Relaxed structures: amorphous SiO2/HfO2 with an oxide layer of 50% Li and 50% Pr

Each slab has the added oxide between SiO2 below and HfO2 above. Learned potentials melted, quenched and relaxed it. DFT then relaxed only its middle, for up to 12 steps.

A slab (Hf24Li4O104Pr4Si24), relaxed in r2SCAN:
160
Lattice="10.5 0 0 0 10.5 0 0 0 28" pbc="T T F"
O 7.792 6.409 5.076
O 9.318 0.576 5.189
O 6.5 4.325 5.229
O 5.131 6.697 5.184
O 0.735 9.336 5.213
O 4.4 3.028 5.266
O 9.634 3.344 5.36
O 7.236 1.981 5.515
O 1.735 3.892 5.451
O 2.828 7.731 5.473
O 10.344 5.91 5.567
Si 6.416 5.857 5.651
Si 8.843 1.992 5.85
Si 5.953 2.95 5.831
O 9.013 8.357 5.829
Si 9.833 9.723 5.926
Si 0.259 4.372 5.97
Si 9.035 6.769 6.031
Si 2.049 9.017 6.071
Si 3.193 3.701 6.179
O 2.794 10.474 6.178
Si 3.943 6.858 6.286
O 3.531 5.275 6.66
O 3.059 2.506 7.301
O 6.294 5.914 7.28
O 9.304 1.963 7.419
O 5.747 2.725 7.42
Si 2.815 0.906 7.531
O 4.352 7.884 7.523
O 9.842 10.011 7.526
O 0.318 4.396 7.598
O 8.743 6.346 7.604
O 1.593 8.544 7.553
O 1.346 0.961 8.222
Si 10.226 0.905 8.253
O 3.918 0.04 8.416
Si 7.461 5.685 8.382
O 7.516 4.09 8.699
Si 4.159 8.917 8.743
Si 6.299 2.958 8.928
O 1.439 6.354 9.009
Si 1.473 7.953 9.042
Si 0.699 4.899 9.093
Li 9.118 3.233 9.295
O 6.939 1.58 9.446
O 7.252 6.738 9.594
O 1.842 3.884 9.68
O 2.878 8.526 9.666
O 5.366 8.56 9.685
O 9.883 1.267 9.828
O 9.857 4.816 9.923
O 0.249 8.54 9.889
O 5.303 3.597 10.008
O 7.606 9.565 10.084
Si 6.809 8.154 10.28
Si 6.904 0.464 10.691
Si 2.277 3.676 11.228
O 5.473 0.239 11.312
Si 9.65 0.996 11.485
Si 5.1 4.041 11.605
O 3.555 4.66 11.594
Li 9.752 5.53 11.564
Si 0.281 8.554 11.553
O 8.054 1.054 11.702
O 2.613 2.18 11.681
O 6.728 7.862 11.844
Pr 3.214 10.35 11.775
O 6.133 5.263 11.924
O 10.279 10.079 11.903
O 1.81 8.451 12.023
O 1.078 4.351 12.134
O 9.924 7.351 12.165
O 10.316 2.112 12.435
Li 2.322 6.663 12.355
O 5.273 2.886 12.665
Si 6.289 6.652 12.835
Si 0.267 3.453 13.288
O 4.832 7.086 13.409
Li 7.443 4.377 13.529
O 9.444 4.329 13.604
O 7.489 6.317 13.833
O 2.741 0.172 13.893
Pr 3.547 2.352 14.204
O 1.852 6.527 14.191
Pr 9.781 6.586 14.406
O 1.326 3.261 14.503
O 4.674 4.596 14.857
Hf 3.641 6.39 14.876
Pr 1.724 9.658 15.916
O 3.69 7.942 16.276
O 10.015 7.997 16.298
O 10.095 0.13 16.367
O 3.781 0.245 16.364
O 10.269 5.339 16.41
O 6.855 0.112 16.538
O 3.31 2.885 16.54
O 6.953 5.346 16.548
O 6.854 2.883 16.558
O 3.1 5.411 16.601
O 6.853 8.123 16.612
O 10.244 2.865 16.712
Hf 5.192 4.196 16.799
Hf 1.477 4.061 16.886
Hf 8.572 4.124 17.032
Hf 5.207 9.441 16.982
Hf 8.548 9.456 16.957
O 1.667 0.404 17.921
Hf 10.376 1.374 18.042
Hf 3.4 1.471 18.049
Hf 10.356 6.802 18.031
Hf 6.833 1.511 18.094
Hf 6.853 6.73 18.066
Hf 3.222 6.8 18.114
O 5.059 5.663 18.186
O 1.452 5.534 18.341
O 8.585 0.35 18.418
O 8.638 5.618 18.386
O 1.592 8.076 18.376
O 5.141 0.323 18.467
O 1.61 2.854 18.521
O 5.087 2.879 18.485
O 5.015 8.139 18.546
O 8.634 8.149 18.538
O 8.494 2.878 18.585
O 3.326 1.723 20.203
O 6.827 1.723 20.204
O 10.328 1.722 20.203
O 3.329 6.974 20.195
O 6.83 6.974 20.196
O 10.328 6.973 20.195
O 3.325 4.248 20.39
O 10.329 4.249 20.393
O 6.827 4.25 20.392
O 3.333 9.502 20.392
O 6.831 9.503 20.389
O 10.328 9.5 20.392
Hf 1.576 3.131 20.685
Hf 5.076 3.134 20.682
Hf 8.577 3.134 20.684
Hf 1.58 8.386 20.675
Hf 5.081 8.386 20.676
Hf 8.579 8.385 20.678
Hf 3.331 0.469 21.785
Hf 6.83 0.469 21.786
Hf 10.329 0.469 21.786
Hf 3.327 5.722 21.778
Hf 6.828 5.722 21.78
Hf 10.329 5.721 21.78
O 1.577 7.014 22.148
O 5.079 7.017 22.15
O 1.576 1.762 22.161
O 5.074 1.766 22.158
O 8.58 1.764 22.158
O 1.579 4.572 22.21
O 5.076 4.576 22.204
O 8.577 4.574 22.207
O 8.581 7.015 22.152
O 1.581 9.82 22.205
O 5.083 9.822 22.207
O 8.577 9.821 22.21

A slab (Hf24Li4O104Pr4Si24), relaxed in r2SCAN:
160
Lattice="10.5 0 0 0 10.5 0 0 0 28" pbc="T T F"
O 3.676 7.601 5.063
O 3.082 10.198 5.196
O 5.307 5.463 5.278
O 2.122 2.226 5.359
O 2.661 4.949 5.353
O 0.123 4.007 5.554
O 5.762 9.239 5.569
Si 3.829 6.07 5.66
Si 4.127 9.036 5.742
O 0.396 0.261 5.787
O 7.866 4.524 5.812
O 7.292 7.121 5.803
Si 1.979 0.696 5.935
O 8.884 2.026 5.912
Si 1.704 3.715 5.916
O 8.358 9.813 5.866
Si 9.169 3.607 6.237
Si 6.698 5.622 6.159
Si 7.172 8.71 6.235
Si 9.377 0.523 6.365
O 3.804 6.419 7.243
O 4.008 9.13 7.358
O 2.336 0.606 7.53
O 1.901 3.538 7.519
O 6.119 5.39 7.711
O 9.402 3.874 7.822
O 7.287 8.563 7.869
O 9.405 0.626 7.992
O 8.967 6.445 8.106
Si 4.685 5.792 8.434
Si 3.455 10.267 8.354
Si 9.754 5.168 8.727
O 0.86 5.498 8.779
Si 8.414 7.812 8.78
O 4.608 0.813 8.877
Si 2.031 4.301 8.952
O 3.655 4.649 8.992
O 9.604 8.838 9.256
Si 9.671 10.478 9.436
O 2.746 9.555 9.63
O 4.815 6.724 9.767
O 0.602 0.492 10.042
O 7.715 7.165 10.115
O 9.153 4.859 10.201
O 1.643 3.544 10.285
O 8.473 0.454 10.391
Si 4.776 1.294 10.445
O 5.267 2.86 10.603
Si 2.023 0.011 10.733
Li 10.479 3.209 11.046
O 3.242 1.103 11.099
Si 8.22 5.931 11.068
O 5.926 0.427 11.186
O 2.382 6.487 11.185
Si 3.978 6.562 11.174
O 6.937 4.981 11.522
Si 7.505 0.326 11.699
Si 5.627 4.023 11.668
Li 2.253 4.534 11.781
O 4.392 5.068 11.856
O 1.584 9.827 12.111
O 9.14 6.492 12.215
O 4.52 7.733 12.182
Pr 0.671 7.604 12.41
O 7.802 1.769 12.499
O 7.829 9.589 12.62
O 0.358 3.021 12.871
O 5.819 3.311 13.145
Si 3.989 8.055 13.694
Si 6.919 2.224 13.771
Pr 1.535 1.049 13.909
O 1.565 5.057 13.933
O 2.468 7.534 13.912
Si 0.326 4.016 14.131
O 4.062 9.611 14.087
O 6.322 0.856 14.395
O 10.114 0.32 14.464
O 9.553 4.993 14.476
O 10.287 7.719 14.608
O 4.692 7 14.741
Pr 6.354 5.234 14.775
Pr 8.343 9.516 14.929
O 7.577 3.036 14.995
O 7.853 6.939 15.116
Hf 2.841 5.928 15.236
Si 9.4 6.484 15.173
Li 9.356 1.861 15.262
O 4.178 4.464 15.268
O 3.442 1.77 15.378
O 0.534 2.946 15.375
Hf 4.783 0.328 15.49
O 8.406 1.028 16.667
O 9.948 6.343 16.706
O 2.329 7.012 16.828
O 5.522 9.555 16.804
Hf 4.03 3.223 16.91
O 2.25 4.497 16.908
O 2.065 9.643 16.923
O 6.034 4.335 16.974
O 9.416 9.118 17.024
O 5.465 1.7 17.183
O 9.266 3.774 17.311
Hf 0.621 8.154 17.324
Hf 7.478 2.747 17.402
Hf 0.735 3.041 17.448
Li 3.961 8.385 17.524
O 2.594 2.058 17.853
O 0.236 1.329 18.311
O 7.601 6.55 18.34
Hf 9.094 0.059 18.411
Hf 9.273 5.498 18.528
O 4.253 6.722 18.518
Hf 5.91 0.053 18.562
Hf 2.113 0.234 18.551
Hf 5.917 5.585 18.644
Hf 2.44 5.734 18.59
O 0.622 6.756 18.824
O 7.468 1.433 18.905
O 4.069 4.163 18.885
O 0.664 4.229 19.042
O 0.527 9.408 19.032
O 7.46 9.388 19.03
O 3.99 9.829 19.003
O 7.503 4.115 19.084
O 2.285 0.105 20.681
O 5.785 0.108 20.675
O 9.276 0.107 20.678
O 2.287 5.357 20.685
O 5.789 5.36 20.687
O 9.278 5.358 20.689
O 2.289 2.828 20.874
O 5.786 2.831 20.879
O 9.284 2.832 20.877
O 2.288 8.078 20.877
O 5.791 8.078 20.88
O 9.287 8.078 20.877
Hf 0.538 3.945 21.166
Hf 4.038 3.944 21.168
Hf 7.535 3.948 21.171
Hf 0.537 9.193 21.162
Hf 4.04 9.192 21.161
Hf 7.537 9.194 21.161
Hf 2.287 1.355 22.264
Hf 5.786 1.354 22.264
Hf 9.284 1.357 22.263
Hf 2.288 6.608 22.269
Hf 5.789 6.607 22.274
Hf 9.287 6.608 22.273
O 0.53 0.06 22.634
O 4.039 0.058 22.634
O 7.532 0.061 22.635
O 0.538 5.311 22.641
O 4.038 5.31 22.643
O 0.538 2.501 22.686
O 4.035 2.5 22.693
O 7.535 2.503 22.693
O 7.535 5.311 22.651
O 0.538 7.754 22.691
O 4.038 7.752 22.691
O 7.54 7.756 22.695

A slab (Hf24Li4O104Pr4Si24), relaxed in r2SCAN:
160
Lattice="10.5 0 0 0 10.5 0 0 0 29" pbc="T T F"
O 2.317 4.683 5.471
O 10.159 4.002 5.633
O 4.77 3.497 5.664
O 4.715 6.122 5.742
O 7.372 3.883 6.023
Si 3.841 4.795 6.063
O 1.594 2.268 6.245
Si 1.159 3.825 6.259
O 6.919 7.622 6.275
O 6.469 1.469 6.496
Si 6.066 3.047 6.547
O 2.811 0.039 6.617
Si 8.874 3.632 6.585
O 8.157 9.908 6.618
Si 5.41 7.195 6.751
O 4.389 8.449 6.819
O 8.982 2.022 6.878
O 9.612 7.793 7.032
Si 7.846 0.887 7.174
Si 8.081 8.376 7.159
Si 2.26 1.358 7.393
Si 3.17 9.232 7.51
O 3.602 4.779 7.662
O 1.856 8.238 7.677
O 1.033 4.197 7.846
O 8.996 4.578 7.907
O 5.712 3.369 8.119
O 3.384 2.216 8.206
Si 0.318 7.854 8.152
O 5.585 6.609 8.266
O 1.217 0.791 8.496
Si 4.162 3.597 8.605
O 7.567 8.204 8.718
O 7.768 0.681 8.759
Si 10.361 4.846 8.76
O 0.245 6.421 8.926
O 3.718 9.927 8.887
O 10.392 9.069 9.129
Si 6.484 7.264 9.447
Si 0.452 0 9.689
O 4.136 4.083 10.114
O 5.504 8.321 10.143
O 9.781 1.036 10.19
O 10.084 4.239 10.197
Si 8.229 0.639 10.261
Si 4.454 9.5 10.305
O 7.145 6.213 10.414
O 5.248 0.3 10.86
O 8.103 9.662 10.942
Pr 7.844 4.229 11.004
O 1.166 10.122 11.093
O 7.313 1.712 11.166
O 3.591 8.917 11.553
Si 3.892 4.656 11.652
O 3.622 6.295 11.717
Li 0.636 4.312 11.799
Si 6.046 0.983 12.088
O 2.555 3.974 12.206
O 5.337 4.398 12.386
Si 4.073 7.645 12.483
Si 8.273 9.56 12.542
O 9.316 4.144 12.714
Si 0.81 9.965 12.683
O 5.616 7.54 12.938
O 9.684 10.332 12.938
Li 2.376 2.363 13.014
O 7.037 0.056 13.062
O 5.083 1.734 13.072
O 0.947 8.436 13.25
O 1.713 0.537 13.461
O 8.166 8.343 13.53
O 3.377 8.027 13.93
Si 8.879 4.368 14.239
O 8.004 5.734 14.365
Pr 5.478 3.569 14.534
Hf 6.707 7.22 14.517
Si 1.855 7.807 14.488
O 7.82 3.201 14.782
O 1.703 6.236 14.822
O 2.578 2.859 14.913
O 10.201 4.291 15.218
Pr 8.275 0.056 15.346
Pr 3.058 0.473 15.286
O 5.461 5.825 15.527
Hf 1.706 4.403 15.701
O 1.71 8.842 15.753
O 6.382 8.845 15.766
O 5.056 1.645 15.958
O 9.43 8.86 16.189
O 9.771 1.56 16.284
Li 9.027 3.322 16.337
O 3.461 4.555 17.014
O 1.937 0.467 17.409
Hf 0.329 8.637 17.438
O 7.187 0.311 17.506
Hf 5.211 5.542 17.495
O 7.029 6.884 17.522
O 1.17 3.575 17.574
O 1.514 6.975 17.687
Hf 6.055 8.807 17.736
Hf 5.602 1.686 17.802
O 6.307 3.687 17.759
Hf 0.339 1.695 17.864
O 8.915 4.869 17.975
O 4.504 7.504 17.972
O 4.635 10.28 18.17
Li 0.247 5.7 18.376
Si 8.247 6.329 18.455
O 9.496 7.318 18.557
O 10.087 10.25 18.587
O 4.012 2.182 18.899
O 9.229 2.204 19.004
Hf 2.76 3.833 18.986
Hf 2.831 7.044 19.13
Hf 8.279 0.247 19.245
Hf 2.945 0.335 19.163
Hf 7.833 3.643 19.213
O 4.144 5.336 19.286
O 2.074 8.98 19.507
O 7.029 9.131 19.52
O 6.823 1.849 19.649
O 1.631 1.934 19.649
O 7.263 5.591 19.634
O 1.604 5.408 19.695
O 2.903 0.228 21.296
O 8.154 0.221 21.304
O 2.901 3.729 21.3
O 8.152 3.726 21.303
O 2.897 7.237 21.298
O 8.148 7.226 21.302
O 0.377 0.229 21.491
O 5.628 0.227 21.497
O 0.376 3.73 21.492
O 5.628 3.728 21.497
O 0.372 7.23 21.492
O 5.623 7.228 21.494
Hf 1.493 1.979 21.781
Hf 6.743 1.977 21.79
Hf 1.49 5.481 21.783
Hf 6.74 5.48 21.788
Hf 1.492 8.979 21.78
Hf 6.742 8.977 21.787
Hf 4.156 0.226 22.882
Hf 9.411 0.225 22.883
Hf 4.156 3.727 22.884
Hf 9.408 3.726 22.885
Hf 4.153 7.229 22.883
Hf 9.406 7.228 22.884
O 0.057 1.976 23.305
O 2.864 1.98 23.253
O 5.305 1.977 23.31
O 8.117 1.979 23.259
O 0.055 5.478 23.307
O 2.861 5.483 23.253
O 5.301 5.478 23.31
O 8.114 5.48 23.258
O 0.057 8.978 23.307
O 2.863 8.984 23.254
O 5.304 8.976 23.31
O 8.114 8.977 23.26

A slab (Hf24Li4O104Pr4Si24), relaxed in r2SCAN:
160
Lattice="10.5 0 0 0 10.5 0 0 0 29" pbc="T T F"
O 1.498 8.148 5.419
O 4.139 8.991 5.549
O 9.318 9.075 5.521
O 3.448 6.298 5.839
O 6.758 9.815 5.788
Si 2.994 7.885 6.022
Si 0.307 8.926 6.21
O 0.81 10.486 6.313
Si 8.231 9.89 6.447
Si 5.265 9.789 6.475
O 5.073 0.924 6.649
O 8.931 0.849 6.838
O 4.364 3.748 6.88
O 0.397 2.699 7.091
Si 3.603 5.219 7.1
Si 0.012 1.104 7.202
Si 4.455 2.186 7.486
O 2.082 4.79 7.53
O 2.825 8.132 7.63
O 10.45 8.149 7.628
O 2.952 1.601 7.685
O 5.263 8.869 7.852
O 8.076 9.159 7.88
Si 1.056 3.74 8.2
O 4.382 6.175 8.207
O 8.307 6.559 8.299
Si 4.171 7.804 8.488
Si 9.045 8.014 8.458
O 0.596 0.721 8.7
O 5.297 2.321 8.885
Si 2.056 1.378 9.018
O 6.665 4.502 9
O 10.365 4.466 9.006
O 1.796 2.932 9.39
Si 7.568 5.767 9.536
Si 6.472 3.071 9.721
Li 6.422 8.861 9.81
O 7.819 2.22 9.865
O 4.153 8.288 9.984
O 9.329 8.324 9.998
O 2.781 0.63 10.241
O 6.639 6.85 10.376
Si 10.037 4.452 10.644
O 8.596 5.199 10.645
O 9.426 0.394 10.838
Li 4.39 1.743 10.778
O 5.753 3.096 11.136
Si 8.692 1.776 11.214
O 2.491 6.7 11.248
Si 8.945 9.365 11.235
O 9.865 2.956 11.293
O 7.318 9.441 11.267
O 4.845 5.415 11.396
Si 3.479 7.931 11.429
O 3.239 3.049 11.671
O 0.547 5.142 11.702
Si 5.872 6.569 11.841
Si 2.831 0.227 11.889
Si 4.533 3.915 11.926
O 2.586 9.124 11.96
O 4.382 0.492 12.219
O 4.876 7.803 12.29
Si 1.677 6.054 12.529
O 7.81 1.706 12.552
O 9.62 8.924 12.584
O 1.661 0.731 12.842
O 6.841 6.272 13.06
Pr 6.389 10.378 13.203
O 2.694 5.076 13.312
O 5.187 3.782 13.376
Pr 1.506 2.977 13.504
O 1.262 7.177 13.593
Li 7.482 2.967 14.085
Pr 0.535 9.373 14.301
O 8.916 5.951 14.507
Si 7.527 6.78 14.479
O 7.43 8.407 14.469
Si 4.557 3.756 14.84
O 0.616 4.694 14.824
O 9.264 0.296 15.09
O 3.292 2.833 15.116
O 8.986 3.3 15.255
O 6.263 0.32 15.476
Si 9.637 4.808 15.454
O 4.391 5.228 15.493
O 5.921 3.205 15.561
O 1.101 1.815 15.661
Pr 2.203 6.174 15.715
O 6.804 6.318 15.838
Hf 7.938 9.541 16.169
O 1.826 8.447 16.267
Hf 9.748 1.735 16.419
O 9.651 8.499 16.443
Hf 5.867 5.022 16.942
Hf 5.879 1.687 16.986
O 9.767 5.193 16.997
Hf 2.385 2.5 17.172
O 7.942 0.86 17.308
O 4.035 0.852 17.365
O 2.141 4.509 17.407
O 7.203 3.647 17.567
O 0.202 0.201 17.669
O 4.409 3.425 17.691
Hf 0.623 8.632 17.8
O 7.139 8.949 17.873
O 0.289 2.738 18.032
O 4.792 6.204 18.179
O 0.847 6.803 18.479
Hf 0.335 4.892 18.734
Li 5.741 7.945 18.689
O 6.157 1.532 19.024
O 2.319 1.697 19.141
Hf 3.861 4.741 19.189
Hf 3.729 0.218 19.299
Hf 7.498 10.403 19.262
Hf 7.483 3.188 19.436
Hf 0.243 1.042 19.452
O 2.119 9.58 19.509
O 8.826 1.663 19.609
O 9.345 9.657 19.736
O 9.126 4.331 19.758
O 5.492 9.586 19.772
O 5.671 4.149 19.858
O 2.026 4.368 19.863
O 0.376 0.342 21.439
O 3.861 0.334 21.433
O 7.381 0.337 21.438
O 0.378 5.591 21.434
O 3.877 5.587 21.437
O 7.359 5.59 21.439
O 0.371 3.068 21.636
O 3.87 3.058 21.62
O 7.366 3.064 21.626
O 0.376 8.314 21.626
O 3.874 8.31 21.628
O 7.378 8.314 21.636
Hf 2.124 4.181 21.917
Hf 5.616 4.184 21.921
Hf 9.119 4.179 21.919
Hf 2.125 9.432 21.919
Hf 5.624 9.425 21.918
Hf 9.128 9.433 21.925
Hf 0.372 1.595 23.023
Hf 3.868 1.594 23.015
Hf 7.369 1.597 23.017
Hf 0.376 6.848 23.017
Hf 3.873 6.844 23.021
Hf 7.372 6.843 23.023
O 2.12 0.303 23.395
O 5.619 0.303 23.381
O 9.126 0.305 23.396
O 2.126 2.746 23.445
O 5.616 2.744 23.445
O 9.114 2.744 23.445
O 2.126 5.554 23.389
O 5.619 5.552 23.399
O 9.121 5.554 23.385
O 2.123 7.996 23.447
O 5.623 7.994 23.448
O 9.128 7.994 23.448

A slab (Hf24Li4O104Pr4Si24), relaxed in r2SCAN:
160
Lattice="10.5 0 0 0 10.5 0 0 0 29" pbc="T T F"
O 9.98 6.447 5.45
O 8.835 9.25 5.471
O 1.002 4.284 5.796
O 8.344 1.584 5.878
Si 9.176 7.733 6.089
O 3.7 4.014 6.214
O 8.813 4.104 6.192
O 5.351 8.254 6.245
O 4.013 0.08 6.252
O 2.123 1.965 6.317
Si 10.143 5.045 6.291
O 7.734 7.048 6.281
Si 8.335 0.041 6.4
O 6.27 3.27 6.462
Si 2.203 3.553 6.622
Si 7.845 2.907 6.713
O 1.362 9.98 6.676
O 6.756 10.362 6.739
O 5.545 5.747 6.832
Si 2.582 0.539 6.904
Si 5.262 9.753 6.868
Si 5.084 4.227 7.03
Si 6.294 7.138 6.962
O 10.095 8.07 7.385
O 9.394 0.018 7.655
Si 0.196 9.522 7.741
O 10.331 5.324 7.893
O 1.98 3.914 8.21
O 7.871 2.614 8.328
O 2.798 0.661 8.504
O 6.611 7.559 8.509
O 4.989 9.603 8.455
O 4.756 4.007 8.6
Si 0.583 4.335 8.94
O 10.26 2.956 9.112
O 0.914 9.46 9.19
Si 5.554 8.442 9.396
Si 8.744 2.908 9.666
O 4.388 7.407 9.763
Si 2.091 10.437 9.786
Si 4.434 3.76 10.187
O 8.522 4.338 10.335
O 0.77 5.104 10.348
Li 6.971 5.263 10.348
Li 8.525 9.9 10.397
O 8.509 1.564 10.585
O 3.763 2.356 10.634
O 3.03 9.439 10.648
O 6.101 9.187 10.735
O 1.525 1.081 10.765
O 3.549 4.977 10.762
O 5.87 3.851 10.939
O 2.107 6.94 11.021
Si 3.357 7.867 10.953
O 8.639 8.059 11.214
Si 2.072 5.221 11.447
Si 2.455 2.128 11.62
O 1.836 3.565 11.923
Pr 9.538 5.893 12.036
Si 8.476 1.499 12.256
O 4.362 7.902 12.276
Si 5.511 9.068 12.273
O 8.36 10.355 12.444
Si 6.405 3.79 12.526
O 7.372 5.135 12.568
O 7.156 2.357 12.686
Si 8.367 8.718 12.668
O 9.806 2.084 12.855
O 1.591 5.788 12.948
O 4.951 10.422 12.878
O 2.78 1.375 13.016
O 6.748 8.456 13.145
O 5.282 4.138 13.599
O 9.247 7.885 13.69
Si 3.768 0.433 13.912
O 10.037 5.068 14.233
Pr 6.211 6.276 14.346
O 2.947 9.577 14.419
Si 1.115 5.441 14.499
Li 3.799 4.101 14.902
Pr 10.438 2.495 14.958
O 1.844 4.152 15.077
Li 9.517 6.777 15.135
O 4.345 1.206 15.152
O 1.13 6.823 15.466
O 8.451 1.462 15.555
O 4.576 5.834 15.777
Hf 1.766 9.046 15.848
O 0.67 0.183 15.939
O 7.849 6.257 15.857
Pr 4.621 1.093 17.408
Hf 8.109 1.306 17.395
O 2.682 7.7 17.418
O 2.606 10.125 17.361
O 10.001 2.487 17.476
O 6.467 2.582 17.453
O 9.847 5.194 17.538
O 9.933 7.759 17.518
O 2.558 2.314 17.626
O 2.66 5.119 17.64
Hf 4.326 6.329 17.619
Hf 8.201 6.503 17.721
O 6.202 7.343 17.702
Hf 1.026 6.235 17.887
O 6.78 10.269 17.852
Hf 0.992 0.998 17.958
O 9.53 0.064 18.244
O 4.78 4.811 18.837
O 7.838 4.939 18.985
Hf 2.778 3.656 19.075
Hf 9.779 3.739 19.07
Hf 6.155 8.82 19.084
Hf 2.849 8.947 19.129
Hf 6.32 3.564 19.161
Hf 9.948 8.918 19.183
O 4.516 10.02 19.184
O 0.995 4.837 19.406
O 1.17 10.087 19.433
O 8.114 2.367 19.547
O 1.073 7.535 19.55
O 8.089 7.913 19.494
O 0.97 2.331 19.61
O 4.533 2.404 19.584
O 4.414 7.527 19.555
O 2.782 3.507 21.238
O 6.286 3.511 21.24
O 9.783 3.508 21.235
O 2.797 8.761 21.245
O 9.788 8.757 21.247
O 6.293 8.762 21.25
O 2.788 0.984 21.435
O 6.288 0.988 21.442
O 9.788 0.983 21.429
O 2.788 6.237 21.433
O 6.288 6.238 21.44
O 9.788 6.236 21.433
Hf 1.037 2.102 21.72
Hf 4.537 2.103 21.726
Hf 8.039 2.103 21.723
Hf 1.039 7.353 21.728
Hf 4.54 7.354 21.732
Hf 8.04 7.356 21.733
Hf 2.784 4.767 22.819
Hf 6.287 4.768 22.824
Hf 9.786 4.766 22.818
Hf 2.789 10.019 22.827
Hf 6.29 10.02 22.831
Hf 9.79 10.021 22.825
O 1.035 3.477 23.188
O 4.535 3.477 23.193
O 8.037 3.478 23.192
O 1.037 5.917 23.249
O 1.042 8.728 23.197
O 4.54 8.73 23.202
O 8.04 8.729 23.205
O 1.036 0.67 23.251
O 4.536 0.67 23.256
O 8.043 0.671 23.253
O 4.534 5.916 23.255
O 8.039 5.918 23.253

A slab (Hf24Li4O104Pr4Si24), relaxed in r2SCAN:
160
Lattice="10.5 0 0 0 10.5 0 0 0 28" pbc="T T F"
O 6.786 10.088 5.032
O 9.535 0.22 5.237
O 4.285 0.281 5.225
O 1.712 0.873 5.16
O 4.627 8.132 5.291
O 4.343 5.45 5.539
O 7.779 2.079 5.591
O 3.583 2.873 5.584
O 2.183 6.984 5.607
Si 5.308 9.598 5.643
Si 8.001 0.454 5.77
Si 3.167 1.306 5.793
O 9.868 6.897 5.916
Si 0.483 0.132 5.972
Si 3.774 6.914 6.003
O 8.024 4.979 6.183
O 0.832 9.074 6.245
Si 4.42 4.039 6.367
Si 0.841 7.464 6.394
Si 7.532 3.424 6.515
O 5.934 3.531 6.573
Si 8.569 6.41 6.806
O 7.524 7.674 7.047
O 5.565 9.463 7.24
O 7.997 10.326 7.299
O 0.487 0.898 7.419
O 3.092 1.121 7.398
O 3.866 6.94 7.647
Si 7.041 9.083 7.801
O 8.294 2.97 7.866
O 3.903 4.361 7.881
O 1.005 6.893 7.918
O 9.058 6.115 8.316
Si 1.804 0.98 8.363
O 0.078 4.346 8.747
Si 3.947 5.738 8.754
Si 0.068 5.994 8.892
Si 9.235 3.443 9.061
O 1.963 10.121 9.264
O 6.864 9.038 9.406
O 1.844 2.115 9.496
O 2.559 5.617 9.603
O 9.808 2.162 9.858
O 5.109 6.044 9.893
O 8.163 4.134 10.029
O 4.254 9.139 10.11
O 0.129 6.585 10.394
Si 0.716 2.329 10.631
Si 5.791 9.251 10.644
Si 2.782 9.657 10.608
O 3.8 3.838 11.014
Si 2.516 4.751 10.998
O 1.097 3.876 11.108
O 1.888 8.448 11.266
Si 5.698 6.338 11.401
O 6.056 0.068 11.525
Si 7.837 4.24 11.576
O 7.18 5.733 11.65
Si 1.051 7.12 11.634
O 6.001 7.93 11.611
O 3.019 0.311 11.71
O 0.548 1.665 12.078
Pr 4.661 2.035 12.073
O 2.089 5.927 12.068
O 6.779 3.23 12.276
O 9.169 4.005 12.495
O 4.838 5.859 12.708
O 0.048 7.387 12.892
Li 7.006 0.006 13.138
Li 1.823 0.756 13.106
Hf 0.56 3.464 13.244
O 2.551 3.211 13.316
Li 7.374 7.434 13.398
O 8.461 6.083 14.151
Si 9.982 6.545 14.19
O 0.405 5.191 14.352
Si 4.732 5.934 14.353
O 5.068 2.085 14.485
Pr 7.756 3.648 14.465
O 7.47 9.048 14.487
O 5.044 7.514 14.715
O 7.781 1.12 14.814
O 10.381 2.562 14.867
O 2.346 1.238 15.01
O 3.435 5.191 14.978
Hf 3.428 3.043 15.092
O 5.95 5.099 15.096
Si 8.372 10.174 15.268
O 10 10.113 15.388
Li 3.324 10.209 15.507
O 10.288 7.365 15.568
Hf 6.006 8.286 16.264
Hf 0.721 1.4 16.353
Pr 0.778 4.993 16.725
Pr 6.063 1.437 16.755
O 2.166 3.054 16.799
O 4.692 3.393 16.846
O 4.784 9.829 16.841
O 7.644 9.908 16.781
O 7.381 3.554 16.884
O 7.267 6.775 16.899
Hf 0.557 8.671 16.881
O 2.045 10.079 16.859
O 1.828 7.048 17.138
Hf 5.875 5.093 17.281
O 4.816 7.009 17.37
O 10.142 2.771 17.489
O 10.29 0.123 17.789
O 9.592 5.241 18.234
O 9.769 8.233 18.336
Hf 3.388 3.19 18.511
Hf 8.621 3.41 18.476
Hf 3.197 6.655 18.549
Hf 3.253 10.395 18.501
O 4.564 1.461 18.561
Hf 8.373 6.796 18.558
Hf 8.61 10.114 18.608
O 7.664 1.474 18.839
O 4.497 4.943 18.756
O 2.025 4.95 18.936
O 2.079 1.47 19.006
O 7.173 5.046 19.007
O 7.28 8.541 19.07
O 2.476 8.553 19.082
O 3.272 3.259 20.669
O 8.523 3.254 20.665
O 3.273 6.757 20.667
O 8.522 6.753 20.666
O 3.272 10.255 20.668
O 8.522 10.253 20.666
O 0.744 3.254 20.864
O 5.995 3.254 20.863
O 0.745 6.756 20.862
O 5.993 6.754 20.861
O 0.744 10.256 20.863
O 5.993 10.254 20.861
Hf 7.107 1.504 21.148
Hf 7.108 5.004 21.148
Hf 7.107 8.505 21.148
Hf 1.857 1.506 21.152
Hf 1.857 5.007 21.152
Hf 1.858 8.506 21.151
Hf 4.522 3.254 22.253
Hf 9.77 3.254 22.252
Hf 4.521 6.753 22.252
Hf 9.77 6.753 22.251
Hf 4.521 10.253 22.253
Hf 9.771 10.253 22.252
O 3.223 1.507 22.626
O 8.473 1.507 22.623
O 3.223 5.011 22.627
O 8.473 5.006 22.624
O 3.224 8.507 22.627
O 8.473 8.505 22.623
O 0.415 1.504 22.675
O 5.665 1.504 22.674
O 0.414 5.004 22.674
O 5.665 5.003 22.674
O 0.415 8.505 22.675
O 5.666 8.503 22.671
